Relaxed structures: Er on AlGaSb2(001)

The contact is strained to fit the semiconductor's face, in one or more orientations, and the learned potential PET-MAD chose the terminations. DFT then relaxed each cell, with the semiconductor's middle held.

A periodic cell with two interfaces (Al20Er56Ga20Sb45), relaxed in r2SCAN:
141
Lattice="4.3582 4.3582 0 -13.0747 8.7165 0 5.557 -1.2189 42.7193" pbc="T T T"
Sb -6.537 4.358 0
Sb -2.179 4.358 0
Sb 2.179 4.358 0
Sb -10.896 8.716 0
Sb -6.537 8.716 0
Al -2.179 2.179 1.544
Al 2.179 2.179 1.544
Al -6.537 6.537 1.544
Al -2.179 6.537 1.544
Al -6.537 10.896 1.544
Sb 0 2.179 3.088
Sb -8.717 6.537 3.088
Sb -4.358 6.537 3.088
Sb 0 6.537 3.088
Sb -8.717 10.896 3.088
Ga -4.358 4.358 4.62
Ga 0 4.358 4.62
Ga 4.358 4.358 4.62
Ga -8.716 8.716 4.62
Ga -4.358 8.716 4.62
Sb -2.179 4.358 6.152
Sb 2.179 4.358 6.152
Sb -10.896 8.716 6.152
Sb -6.537 8.716 6.152
Sb -2.179 8.716 6.152
Al -2.174 2.129 7.722
Al 2.082 2.195 7.696
Al -6.507 6.489 7.744
Al -2.097 6.589 7.736
Al -6.535 10.911 7.664
Sb -4.301 6.639 9.345
Sb -8.761 6.5 9.382
Sb -8.853 10.94 9.353
Sb 0.057 6.488 9.509
Sb 0.044 2.172 9.584
Er -2.147 4.279 9.813
Er -6.699 8.798 9.924
Er -10.964 8.677 10.105
Er 2.177 4.385 10.33
Ga -4.973 4.883 11.396
Er -3.481 8.556 11.881
Ga -5.753 10.65 12.067
Ga -2.604 5.319 12.327
Sb -6.408 7.228 12.363
Er 4.348 2.363 12.501
Er -0.015 2.026 12.745
Ga -10.741 8.882 12.847
Er -0.065 6.728 12.851
Sb 1.965 4.33 13.412
Er -4.586 6.061 14.416
Er -8.733 7.156 14.412
Sb -2.163 3.944 14.63
Ga 5.317 4.165 14.845
Sb -2.526 8.384 14.884
Sb -7.264 9.836 15.003
Er 2.719 1.924 15.755
Er 3.054 5.418 16.194
Er 0.007 4.081 16.735
Er 0.391 7.625 16.938
Er -5.041 8.99 17.012
Er -2.731 6.367 17.264
Er 5.739 3.161 17.427
Er -6.17 5.753 17.426
Er -8.462 8.366 17.581
Er 0.206 1.818 19.521
Er 3.346 2.796 19.508
Er 1.2 5.422 19.584
Er -2.16 4.355 19.838
Er -4.632 7.006 20.047
Er -1.206 7.874 19.971
Er -3.732 10.347 20.069
Er -7.011 9.443 20.153
Er 2.581 -0.359 20.341
Er 3.177 4.97 22.507
Er -0.202 3.978 22.552
Er 2.202 1.672 22.735
Er -6.025 5.414 22.727
Er -2.666 6.442 22.706
Er 0.792 7.327 22.703
Er -5.087 8.931 22.84
Er 5.49 2.633 22.895
Er -8.392 7.868 22.885
Er 0.131 1.953 25.357
Er -2.292 4.509 25.423
Er 7.094 3.887 25.542
Er 1.147 5.353 25.547
Er -4.841 6.879 25.505
Er 3.496 3.033 25.626
Er -1.159 7.711 25.592
Er -7.154 9.453 25.692
Er -3.617 10.03 25.654
Sb 5.526 3.07 28.044
Sb 1.256 3.187 27.977
Sb 1.124 7.438 27.973
Sb -3.153 7.54 27.994
Sb -7.508 7.51 28.055
Er -0.996 5.276 28.713
Er 3.394 5.353 28.719
Er 3.345 0.954 28.783
Er -5.323 5.322 28.753
Er -5.331 9.686 28.794
Er 1.156 3.131 31.013
Er -3.191 7.485 31.033
Er 1.23 7.506 31.008
Er 5.601 3.151 31.066
Er -7.522 7.49 31.081
Al 3.37 5.274 31.645
Al -0.975 5.353 31.638
Al 3.385 1.002 31.7
Al -0.982 9.641 31.683
Al -5.339 9.662 31.697
Sb -3.147 5.312 33.443
Sb 1.196 5.321 33.427
Sb 5.564 0.967 33.469
Sb 5.543 5.33 33.452
Sb -3.157 9.665 33.462
Ga 1.197 3.154 35.04
Ga 5.557 3.151 35.049
Ga -7.518 7.492 35.048
Ga -3.159 7.484 35.046
Ga 1.201 7.492 35.037
Sb -0.98 3.139 36.567
Sb 3.378 3.139 36.567
Sb 7.736 3.139 36.567
Sb -5.339 7.498 36.567
Sb -0.98 7.498 36.567
Al 3.378 0.96 38.111
Al -0.98 5.318 38.111
Al 3.378 5.318 38.111
Al -5.339 9.677 38.111
Al -0.98 9.677 38.111
Sb 5.557 0.96 39.656
Sb -3.159 5.318 39.656
Sb 1.199 5.318 39.656
Sb 5.557 5.318 39.656
Sb -3.159 9.677 39.656
Ga 1.199 3.139 41.188
Ga 5.557 3.139 41.188
Ga -7.518 7.498 41.188
Ga -3.159 7.498 41.188
Ga 1.199 7.498 41.188

A periodic cell with two interfaces (Al12Er31Ga14Sb27), relaxed in r2SCAN:
84
Lattice="4.3582 4.3582 0 -8.7165 4.3582 0 3.4515 -0.4535 43.1175" pbc="T T T"
Sb -6.537 4.358 0
Sb -2.179 4.358 0
Sb 2.179 4.358 0
Al -2.179 2.179 1.544
Al 2.179 2.179 1.544
Al -2.179 6.537 1.544
Sb 0 2.179 3.088
Sb -4.358 6.537 3.088
Sb 0 6.537 3.088
Ga -4.358 4.358 4.62
Ga 0 4.358 4.62
Ga 4.358 4.358 4.62
Sb -6.537 4.358 6.152
Sb -2.179 4.358 6.152
Sb 2.179 4.358 6.152
Al -2.355 2.176 7.702
Al 2.362 2.18 7.694
Al -2.187 6.541 7.743
Sb 0.011 2.165 9.092
Sb -4.312 6.467 9.499
Sb -0.059 6.587 9.513
Er -2.02 4.23 10.384
Er -6.717 4.458 10.437
Er 2.211 4.374 10.55
Ga 0.045 2.27 11.763
Ga -0.034 4.874 12.401
Ga 4.378 4.045 12.482
Er -2.137 2.087 13.816
Er -2.203 6.499 13.829
Er 2.179 2.257 13.869
Sb -4.323 4.365 14.488
Sb -0.035 4.198 15.04
Sb 4.394 4.378 15.126
Er -1.332 7.703 17.12
Er -2.196 4.205 17.159
Er -4.636 6.611 17.212
Er 1.759 5.037 17.3
Er 0.569 1.904 17.374
Er 5.471 3.939 20.04
Er -4.097 4.712 20.012
Er -0.544 5.602 19.986
Er -1.417 2.214 20.132
Er 2.105 3.036 20.165
Er -3.488 2.73 22.813
Er -2.639 6.238 22.79
Er 3.59 4.515 22.867
Er 2.651 1.026 22.989
Er 0.034 3.607 23
Er -2.179 4.31 25.551
Er 1.7 5.18 25.586
Er 4.149 2.559 25.726
Er -1.071 7.483 25.661
Er 0.599 1.721 26.579
Sb -0.227 4.769 27.844
Sb -5.191 5.036 28.04
Er -2.738 2.87 28.61
Er 2.672 3.771 28.884
Er -2.498 6.62 28.904
Ga 0.394 1.968 29.679
Al -0.092 5.877 30.77
Ga -2.18 4.358 31.024
Sb 4.746 3.744 31.141
Er -5.115 4.682 31.07
Al -1.725 1.791 31.275
Er 1.08 3.447 32.37
Al -2.997 6.053 32.728
Sb -0.907 1.676 33.843
Sb -0.592 6.171 33.788
Sb 3.281 1.674 33.909
Ga -0.951 3.926 35.356
Ga 3.462 3.882 35.423
Ga -5.256 3.881 35.462
Sb -3.086 3.905 36.965
Sb 1.272 3.905 36.965
Sb 5.631 3.905 36.965
Al 1.272 1.726 38.51
Al -3.086 6.084 38.51
Al 1.272 6.084 38.51
Sb -0.907 1.726 40.054
Sb 3.451 1.726 40.054
Sb -0.907 6.084 40.054
Ga -5.265 3.905 41.586
Ga -0.907 3.905 41.586
Ga 3.451 3.905 41.586
